Relaxed structures: Pnma PtGe(011) on Pnma GeSe(100)

2 cells of PtGe(011) on 5 of GeSe(100), with [100] along [011]; the film is strained by +3.5% and +1.8% in the plane and −2.6% along its normal. The learned potential PET-MAD placed the film on the substrate, for up to three pairs of terminations. DFT then relaxed up to 6 Å on each side of the interface, with the rest of the substrate held and the rest of the film rigid, and the same atoms of each slab alone.

The interface (82 Ge, 32 Pt and 50 Se atoms), relaxed in r2SCAN+rVV10:
164
Lattice="3.7854 4.5711 0 -11.3563 9.1422 0 0 0 51.2" pbc="T T F"
Ge -0.952 2.819 6.682
Ge -8.523 7.391 6.682
Ge -4.738 7.391 6.682
Ge -0.952 7.391 6.682
Ge -8.523 11.962 6.682
Se -2.842 4.536 6.894
Se 0.943 4.536 6.894
Se -10.413 9.107 6.894
Se -6.628 9.107 6.894
Se -2.842 9.107 6.894
Se -0.948 2.262 9.155
Se -4.734 6.833 9.155
Se -0.948 6.833 9.155
Se -8.519 11.404 9.155
Se -4.734 11.404 9.155
Ge -2.842 5.123 9.37
Ge 0.944 5.123 9.37
Ge -10.412 9.694 9.37
Ge -6.627 9.694 9.37
Ge -2.842 9.694 9.37
Ge -4.732 4.04 12.198
Ge -0.946 4.04 12.198
Ge 2.839 4.04 12.198
Ge -8.517 8.611 12.198
Ge -4.732 8.611 12.198
Se -2.839 2.337 12.466
Se 0.946 2.337 12.466
Se -6.625 6.908 12.466
Se -2.839 6.908 12.466
Se -6.625 11.479 12.466
Se -4.732 4.623 14.694
Se -0.946 4.623 14.694
Se 2.839 4.623 14.694
Se -8.517 9.194 14.694
Se -4.732 9.194 14.694
Ge 0.946 1.754 14.962
Ge -6.625 6.325 14.962
Ge -2.839 6.325 14.962
Ge 0.946 6.325 14.962
Ge -6.625 10.896 14.962
Ge -0.946 2.817 17.65
Ge -8.517 7.388 17.65
Ge -4.732 7.388 17.65
Ge -0.946 7.388 17.65
Ge -8.517 11.959 17.65
Se -2.839 4.519 17.918
Se 0.946 4.519 17.918
Se -10.41 9.091 17.918
Se -6.625 9.091 17.918
Se -2.839 9.091 17.918
Se -0.946 2.234 20.146
Se -4.732 6.805 20.146
Se -0.946 6.805 20.146
Se -8.517 11.376 20.146
Se -4.732 11.376 20.146
Ge -2.839 5.102 20.414
Ge 0.946 5.103 20.414
Ge -10.41 9.674 20.414
Ge -6.625 9.674 20.414
Ge -2.839 9.674 20.414
Ge -4.732 4.04 23.102
Ge -0.946 4.04 23.102
Ge 2.839 4.04 23.102
Ge -8.517 8.611 23.102
Ge -4.732 8.611 23.102
Se -2.839 2.337 23.37
Se 0.946 2.337 23.37
Se -6.625 6.908 23.37
Se -2.839 6.908 23.37
Se -6.625 11.479 23.37
Se -4.732 4.623 25.599
Se -0.946 4.623 25.599
Se 2.839 4.623 25.599
Se -8.517 9.194 25.599
Se -4.732 9.194 25.599
Ge 0.946 1.754 25.866
Ge -6.625 6.325 25.866
Ge -2.839 6.325 25.866
Ge 0.946 6.325 25.866
Ge -6.625 10.896 25.866
Ge -0.989 2.908 28.459
Ge -8.299 7.527 28.535
Ge -4.739 7.566 28.507
Ge -8.531 11.842 28.614
Ge -0.823 7.347 28.656
Se 0.958 4.416 28.813
Se -10.402 9.017 28.842
Se -2.68 9.127 28.801
Se -6.569 9.215 28.87
Se -2.836 4.551 29.054
Se -1.095 2.172 31.019
Se -4.667 7.121 31.063
Se -4.61 11.201 31.064
Ge -6.366 5.285 31.151
Se -0.858 6.81 31.165
Ge -10.472 9.809 31.198
Se -8.693 11.504 31.183
Ge 0.928 4.867 31.583
Ge -2.871 5.441 31.563
Ge -7.026 9.904 32.449
Ge -2.036 2.658 33.538
Ge -7.919 7.289 33.515
Ge -11.088 8.959 33.525
Ge -1.853 8.985 33.549
Pt -3.162 4.841 34.035
Pt 1.57 4.857 34.198
Pt -8.827 9.513 34.45
Pt -4.164 9.44 34.495
Pt -6.422 11.301 34.466
Pt -5.592 6.749 34.564
Pt -0.794 6.842 34.583
Pt 0.176 2.163 34.679
Ge -0.725 4.467 35.264
Ge -3.214 7.153 35.254
Ge -8.822 11.871 35.31
Ge -6.465 8.953 35.455
Ge -3.626 3.842 36.412
Ge -1.235 1.012 36.499
Ge -6.889 5.592 36.576
Ge -9.347 8.36 36.592
Pt -4.564 6.013 37.35
Pt 0.189 6.082 37.337
Pt -5.517 10.586 37.327
Pt 1.111 1.443 37.388
Pt -1.205 3.435 37.535
Pt -2.238 7.882 37.536
Pt -7.925 12.463 37.611
Pt -6.907 7.925 37.701
Ge 1.105 3.843 38.484
Ge -2.209 5.542 38.481
Ge -4.573 8.414 38.484
Ge -7.888 10.113 38.481
Ge -5.121 5.052 39.569
Ge 1.032 6.749 39.56
Ge -10.799 9.624 39.569
Ge -4.646 11.32 39.56
Pt -0.432 2.643 40.447
Pt -6.11 7.214 40.447
Pt -1.315 7.255 40.436
Pt -6.993 11.826 40.436
Pt -2.78 4.558 40.68
Pt 1.976 4.585 40.68
Pt -8.459 9.129 40.68
Pt -3.702 9.156 40.68
Ge -0.426 5.005 41.508
Ge -3.674 6.794 41.51
Ge -6.105 9.577 41.508
Ge -9.352 11.366 41.51
Ge -0.366 7.897 42.743
Ge -6.045 12.468 42.743
Ge -0.846 1.589 42.752
Ge -6.524 6.16 42.752
Pt 2.874 3.747 43.436
Pt -1.771 3.865 43.427
Pt -2.804 8.318 43.436
Pt -7.449 8.436 43.427
Pt 0.599 5.662 43.644
Pt -5.079 10.233 43.644
Pt -4.117 5.683 43.654
Pt -9.796 10.254 43.654
Ge 0.55 3.287 44.528
Ge -1.764 6.199 44.516
Ge -5.128 7.858 44.528
Ge -7.442 10.77 44.516

The strained slab of Pnma PtGe(011) alone (32 Ge and 32 Pt atoms), relaxed in r2SCAN+rVV10:
64
Lattice="3.7854 4.5711 0 -11.3563 9.1422 0 0 0 25.6" pbc="T T F"
Ge -2.307 2.703 7.206
Ge -7.985 7.275 7.206
Ge -1.794 9.027 7.209
Ge -7.472 13.598 7.209
Pt -3.276 4.889 8.231
Pt 1.508 4.964 8.236
Pt -8.955 9.46 8.231
Pt -4.17 9.536 8.236
Pt 0.112 2.142 8.422
Pt -5.566 6.713 8.422
Pt -0.764 6.822 8.421
Pt -6.442 11.393 8.421
Ge -0.85 4.398 8.988
Ge -3.189 7.286 8.994
Ge -6.528 8.969 8.988
Ge -8.867 11.857 8.994
Ge -1.216 1.016 10.336
Ge -3.692 3.756 10.341
Ge -6.894 5.587 10.336
Ge -9.37 8.327 10.341
Pt 0.169 5.98 11.147
Pt -5.509 10.551 11.147
Pt 1.118 1.426 11.155
Pt -4.561 5.997 11.155
Pt -1.231 3.385 11.345
Pt -2.262 7.868 11.347
Pt -6.909 7.956 11.346
Pt -7.941 12.439 11.347
Ge 1.094 3.818 12.258
Ge -2.221 5.517 12.255
Ge -4.584 8.389 12.258
Ge -7.899 10.088 12.255
Ge -5.132 5.028 13.343
Ge 1.021 6.724 13.333
Ge -10.81 9.599 13.343
Ge -4.657 11.296 13.333
Pt -0.443 2.619 14.22
Pt -6.121 7.19 14.22
Pt -1.326 7.23 14.209
Pt -7.004 11.801 14.209
Pt -2.792 4.533 14.454
Pt 1.965 4.56 14.454
Pt -8.47 9.104 14.454
Pt -3.714 9.131 14.454
Ge -0.438 4.981 15.281
Ge -3.685 6.77 15.283
Ge -6.116 9.552 15.281
Ge -9.364 11.341 15.283
Ge -0.857 1.564 16.525
Ge -6.535 6.135 16.525
Ge -0.378 7.872 16.516
Ge -6.056 12.443 16.516
Pt 2.863 3.723 17.21
Pt -1.782 3.84 17.201
Pt -2.816 8.294 17.21
Pt -7.461 8.411 17.201
Pt 0.588 5.637 17.418
Pt -4.129 5.658 17.427
Pt -9.807 10.23 17.427
Pt -5.09 10.208 17.418
Ge 0.539 3.263 18.301
Ge -1.775 6.174 18.29
Ge -5.139 7.834 18.301
Ge -7.453 10.745 18.29
